Relaxed surfaces of Ti2Si2O7 (C2/m)

Miller indices refer to the conventional cell with roughly a = 6.4 Å, b = 8.3 Å, c = 4.7 Å, beta = 102.0°. A slab's termination, or an adsorbate's site, needn't be the most stable one. Unless it was free, the lattice is the bulk crystal's, which may come from another functional.

A (110) slab (28 O, 8 Si and 8 Ti atoms), relaxed in r2SCAN:
44
Lattice="4.6336 0 0 -0.7852 5.1551 0 0 0 33.9358" pbc="T T F"
O 0.742 1.884 7.283
O 2.435 4.175 7.489
Ti 4.028 0.706 7.928
Si 1.669 2.903 8.164
O 2.764 1.933 8.935
O 0.67 3.518 9.289
O -0.032 0.466 9.821
Si 0.124 4.45 10.475
Ti 3.317 1.623 10.924
O 1.39 5.088 11.265
O 3.844 3.459 11.396
O 1.892 2.366 12.438
O 4.361 0.702 12.457
Ti 2.413 4.234 12.857
Si 0.962 1.334 13.3
O 1.918 0.214 14.002
O 0.245 2.2 14.438
O 3.134 4.127 14.835
Si 4.096 3.028 15.566
Ti 2.655 0.114 15.98
O 3.174 1.958 16.389
O 0.68 3.673 16.433
O 1.226 0.92 17.546
O 2.935 4.361 17.503
Ti 1.746 2.764 17.955
Si -0.481 5.005 18.37
O 0.481 3.907 19.1
O 4.155 0.678 19.497
O 2.482 2.664 19.933
Si 3.439 1.544 20.635
Ti 1.203 3.799 21.078
O 2.508 0.512 21.497
O 0.04 2.176 21.478
O -0.228 4.574 22.539
O 2.226 2.945 22.67
Ti 1.084 1.255 23.012
Si 3.491 3.583 23.46
O -0.201 2.411 24.114
O 2.945 4.514 24.647
O 1.637 0.944 25
Si 1.946 5.129 25.771
Ti 0.373 2.17 26.007
O 1.18 3.856 26.446
O 3.658 0.993 26.653

A (31-1) slab (84 O, 24 Si and 24 Ti atoms), relaxed in r2SCAN:
132
Lattice="6.4332 0 0 1.4833 18.5975 0 0 0 28.3104" pbc="T T F"
Si 4.293 3.961 7.54
Si 1.818 13.26 7.54
O 4.155 2.359 7.907
O 1.68 11.658 7.907
O 1.804 8.162 8.922
O 5.762 17.461 8.922
O 6.11 0.511 8.965
O 4.33 4.74 8.999
O 3.635 9.81 8.965
O 1.855 14.039 8.999
Ti 4.186 0.943 9.058
O 5.507 7.67 9.074
Ti 1.711 10.242 9.058
O 3.032 16.968 9.074
O 0.806 5.702 9.55
O 4.764 15.001 9.55
Si 7.005 7.3 9.614
Ti 3.848 8.216 9.616
Si 4.53 16.599 9.614
Ti 7.806 17.515 9.617
O 2.578 0.958 9.8
O 6.536 10.257 9.8
Si 3.953 4.944 10.571
Si 1.478 14.243 10.571
O 4.626 1.641 10.836
O 3.507 6.517 10.819
O 2.151 10.94 10.836
O 7.465 15.816 10.819
O 2.739 3.914 10.898
Ti 0.738 4.386 10.869
O 6.698 13.212 10.898
Ti 4.696 13.684 10.869
O 0.715 2.361 11.012
O 4.674 11.659 11.012
O 0.711 7.766 11.159
O 4.669 17.065 11.159
Ti 2.66 1.936 11.443
O 3.846 8.993 11.416
Ti 6.618 11.235 11.443
O 7.804 18.292 11.416
O 5.244 4.621 11.513
O 2.769 13.92 11.513
Si 6.042 1.323 11.552
Si 3.567 10.622 11.552
Ti 3.433 7.313 12.735
Si 6.725 8.071 12.675
Ti 7.391 16.612 12.735
Si 4.25 17.37 12.675
O 0.907 4.756 12.838
O 4.865 14.055 12.838
O 2.429 0.357 12.867
O 6.387 9.656 12.867
O 5.457 7.104 13.006
O 2.982 16.403 13.006
O 5.909 1.654 13.11
O 3.434 10.953 13.11
O 3.465 5.367 13.308
O 7.423 14.665 13.308
O 2.597 2.781 13.426
O 6.555 12.079 13.426
O 1.654 7.693 13.503
O 5.613 16.992 13.503
Ti 5.457 5.107 13.559
Ti 2.982 14.406 13.559
Si 2.259 4.35 13.659
Si 6.217 13.649 13.659
Si 5.567 1.928 14.651
Si 3.092 11.226 14.651
Ti 2.369 1.17 14.752
O 3.696 7.883 14.807
Ti 6.327 10.469 14.752
O 7.654 17.182 14.807
O 5.228 3.497 14.885
O 2.753 12.796 14.885
O 4.36 0.911 15.003
O 1.885 10.21 15.003
O 1.916 4.624 15.201
O 5.875 13.923 15.201
O 6.326 8.472 15.304
O 3.851 17.771 15.304
O 5.396 5.921 15.444
O 2.921 15.22 15.444
O 0.485 1.522 15.472
O 4.443 10.82 15.472
Si 5.058 7.506 15.635
Ti 1.917 8.263 15.576
Si 2.584 16.804 15.635
Ti 5.876 17.562 15.576
O 2.582 1.657 16.797
Si 1.784 4.954 16.758
O 6.54 10.956 16.797
Si 5.742 14.253 16.758
Ti 5.165 4.342 16.868
O 1.505 6.583 16.894
Ti 2.69 13.641 16.868
O 5.463 15.882 16.894
O 4.64 7.811 17.151
O 2.165 17.109 17.151
O 0.677 3.917 17.298
O 4.635 13.216 17.298
Ti 0.655 1.892 17.441
O 5.086 2.364 17.413
Ti 4.613 11.191 17.441
O 2.611 11.663 17.413
O 3.199 4.637 17.474
O 1.844 9.059 17.492
O 7.157 13.935 17.474
O 5.802 18.358 17.492
Si 3.873 1.334 17.74
Si 1.398 10.632 17.74
O 5.247 5.32 18.51
O 2.772 14.619 18.51
Ti 1.503 7.36 18.694
Si 4.779 8.277 18.697
Ti 5.461 16.659 18.694
Si 2.304 17.576 18.697
O 0.586 0.576 18.761
O 4.544 9.874 18.761
O 6.276 7.907 19.237
O 3.801 17.206 19.236
O 3.495 1.538 19.312
Ti 3.639 5.335 19.253
O 1.715 5.767 19.345
O 1.02 10.836 19.312
Ti 7.598 14.634 19.253
O 5.674 15.065 19.345
O 3.546 7.414 19.388
O 7.505 16.713 19.388
O 3.67 3.919 20.403
O 1.195 13.218 20.403
Si 3.533 2.317 20.77
Si 1.058 11.616 20.77

A (20-1) slab (56 O, 16 Si and 16 Ti atoms), relaxed in r2SCAN:
88
Lattice="6.4332 0 0 2.3728 13.0271 0 0 0 26.2884" pbc="T T F"
O 4.641 2.601 7.67
O 5.022 5.989 8.055
O 7.837 10.48 8.24
O 6.408 0.111 8.348
O 1.309 6.543 8.33
O 6.088 12.485 8.302
O 2.045 1.793 8.581
O 6.709 3.972 8.623
Si 6.446 5.586 8.727
O 3.289 8.279 8.693
Si 7.587 12.021 8.726
Ti 6.16 2.211 8.765
Si 3.431 2.635 8.797
Ti 3.323 6.172 8.818
Si 4.499 9.394 8.811
Ti 7.731 8.718 8.863
Ti 4.36 12.76 8.924
O 3.108 4.14 9.414
O 5.811 8.747 9.562
O 4.042 10.784 9.596
O 4.516 1.886 9.835
O 6.274 5.912 10.315
O 7.698 12.015 10.345
O 6.675 1.97 10.762
O 3.133 6.382 10.821
O 7.901 8.432 10.875
O 4.238 12.933 10.945
O 4.028 8.897 11.437
Si 1.546 1.388 11.548
O 2.812 2.383 11.521
Ti 2.833 4.397 11.475
Si 2.832 7.822 11.534
Ti 3.925 10.936 11.635
O 4.865 4.1 11.69
Ti 5.996 8.523 11.661
Ti 4.829 2.009 11.776
Si 6.009 5.253 11.76
O 5.972 10.622 11.789
Si 7.219 11.665 11.836
O 0.98 4.613 12.29
O 2.128 11.027 12.524
O 4.466 0.06 12.551
O 5.595 6.598 12.593
O 1.15 1.351 13.11
O 2.658 7.651 13.114
O 3.026 4.322 13.602
O 5.944 8.727 13.678
O 4.693 2.224 13.752
O 4.166 10.766 13.82
Si 4.315 3.682 14.38
Ti 1.188 4.388 14.405
O 5.581 4.701 14.407
Si 5.532 10.114 14.433
O 6.736 11.206 14.508
Ti 4.357 0.253 14.572
Ti 5.584 6.777 14.587
Si 1.053 1.072 14.7
O 7.559 6.444 14.69
Si 2.359 7.483 14.675
Ti 2.353 10.92 14.679
O 8.719 12.961 14.784
O 2.452 0.475 15.297
O 0.745 2.501 15.413
O 3.703 6.883 15.405
O 2.03 8.92 15.374
O 3.781 3.389 15.854
O 5.15 9.604 15.912
O 1.282 4.598 16.335
O 4.534 0.18 16.624
O 2.178 11.126 16.713
O 5.842 6.47 16.776
Ti 2.593 0.172 17.311
Ti 0.705 3.025 17.43
Si 7.206 5.793 17.385
Ti 3.901 6.631 17.417
Ti 1.847 9.122 17.378
Si 8.218 12.594 17.424
O 0.65 0.655 17.501
Si 3.887 3.352 17.469
Si 5.108 9.814 17.526
O 1.865 6.984 17.624
O 5.35 2.723 17.791
O 4.882 11.405 17.835
O 2.597 2.367 17.862
O 3.855 8.783 17.919
O 3.764 4.877 18.016
O 6.571 9.356 18.079
O 7.027 4.61 18.514

A (111) slab (56 O, 16 Si and 16 Ti atoms), relaxed in r2SCAN with the first 40 atoms held:
88
Lattice="7.4792 0 0 -1.0939 10.6158 0 0 0 27.7051" pbc="T T F"
O 6.866 1.805 11.636
O 6.319 7.112 11.636
Ti 0.966 3.407 11.694
Ti 0.419 8.714 11.694
Si 4.126 3.788 11.907
Si 3.579 9.096 11.907
O 2.669 4.521 11.979
O 2.122 9.829 11.979
O 5.254 4.847 12.324
O 4.707 10.155 12.324
Si 6.928 0.599 12.74
O 0.359 5.173 12.668
Si 6.381 5.907 12.74
O -0.188 10.481 12.668
Ti 2.609 0.98 12.953
O 4.189 2.582 13.011
Ti 2.062 6.288 12.953
O 3.642 7.89 13.011
O 1.216 2.42 13.466
O 0.669 7.728 13.466
O 6.481 1.045 14.239
O 5.934 6.353 14.239
O 3.509 0.883 14.694
O 2.962 6.191 14.694
Ti 5.088 2.485 14.752
Ti 4.541 7.793 14.752
Si 0.769 2.866 14.965
O 6.791 3.6 15.037
Si 0.222 8.174 14.965
O 6.244 8.908 15.037
O 1.897 3.926 15.382
O 1.35 9.234 15.382
O 4.481 4.252 15.726
O 3.934 9.56 15.726
Si 3.024 4.985 15.798
Si 2.477 10.293 15.798
Ti 6.731 0.059 16.011
Ti 6.185 5.366 16.011
O 0.832 1.661 16.069
O 0.285 6.968 16.069
O 5.921 3.727 8.25
O 5.375 9.034 8.25
O 2.603 2.738 8.54
O 2.057 8.045 8.54
Ti 3.775 4.152 8.821
Ti 3.228 9.46 8.821
O 0.588 0.994 8.911
O 0.041 6.302 8.911
O 3.074 0.192 8.994
O 2.527 5.5 8.994
Si 6.588 4.944 9.116
Si 6.042 10.252 9.116
Si 2.165 1.437 9.389
Si 1.618 6.744 9.389
O 5.735 0.436 9.45
O 5.188 5.744 9.451
Ti 6.197 2.272 9.779
Ti 5.65 7.579 9.779
O -0.1 3.976 10.178
O -0.646 9.284 10.178
O 4.535 3.196 10.444
O 3.988 8.504 10.444
O 2.115 1.802 10.992
O 1.568 7.11 10.992
O 5.583 1.663 16.713
O 5.036 6.971 16.713
O 3.162 0.269 17.261
O 2.615 5.577 17.261
O -0.229 4.797 17.527
O -0.776 10.104 17.527
Ti 1.5 1.194 17.926
Ti 0.953 6.501 17.926
Si 5.532 2.029 18.316
O 1.962 3.029 18.254
Si 4.986 7.336 18.316
O 1.415 8.337 18.255
Si 0.562 3.829 18.59
Si 0.015 9.137 18.589
O 4.624 3.273 18.711
O 4.076 8.581 18.711
O 7.109 2.471 18.794
O 6.562 7.779 18.794
Ti 3.375 4.621 18.884
Ti 2.829 9.929 18.884
O 5.094 0.728 19.165
O 4.547 6.035 19.165
O 1.229 5.046 19.455
O 0.682 10.355 19.455

A (110) slab (42 O, 12 Si and 12 Ti atoms), relaxed in r2SCAN with the first 28 atoms held:
66
Lattice="4.6336 0 0 -0.7852 5.1551 0 0 0 44.1002" pbc="T T F"
Ti 2.654 0.118 15.988
O 3.171 1.966 16.397
O 0.685 3.665 16.421
O 1.23 0.912 17.538
O 2.931 4.368 17.514
Ti 1.747 2.76 17.948
Si -0.478 5.007 18.375
O 0.479 3.898 19.097
O 4.188 0.696 19.509
O 2.478 2.648 19.92
Si 3.435 1.54 20.643
Ti 1.21 3.787 21.07
O 2.512 0.48 21.48
O 0.026 2.179 21.504
O 2.271 2.881 22.597
O -0.215 4.581 22.621
Ti 1.087 1.273 23.03
Si 3.496 3.52 23.457
O -0.18 2.412 24.18
O 2.743 4.364 24.591
O 1.819 1.162 25.003
Si 2.775 0.054 25.726
Ti 0.551 2.3 26.152
O 4 0.692 26.586
O 1.068 4.148 26.562
O 1.612 1.395 27.679
O 3.76 3.094 27.703
Ti -0.357 4.942 28.112
O 0.739 1.882 7.283
O 2.431 4.173 7.49
Ti 4.025 0.704 7.928
Si 1.666 2.901 8.165
O 2.761 1.93 8.936
O 0.669 3.514 9.292
O -0.035 0.463 9.82
Si 0.121 4.448 10.477
Ti 3.314 1.621 10.923
O 1.386 5.087 11.267
O 3.84 3.455 11.397
O 1.888 2.366 12.443
O 4.36 0.697 12.453
Ti 2.409 4.233 12.86
Si 0.957 1.33 13.3
O 1.917 0.216 14.006
O 0.226 2.189 14.434
O 3.133 4.131 14.839
Si 4.093 3.029 15.563
Si 2.837 2.032 28.537
O 3.798 0.93 29.261
O 2.071 2.872 29.666
O 0.381 4.845 30.095
Si 1.34 3.73 30.8
Ti -0.111 0.828 31.24
O 2.57 4.364 31.647
O 0.409 2.695 31.657
O 3.09 1.605 32.703
O 0.126 5.128 32.833
Ti 3.616 3.44 33.177
Si 2.176 0.612 33.623
O 2.332 4.597 34.28
O 1.628 1.545 34.808
O -0.463 3.129 35.164
Si 0.631 2.159 35.935
Ti 2.906 4.355 36.172
O -0.134 0.886 36.61
O 1.558 3.177 36.817
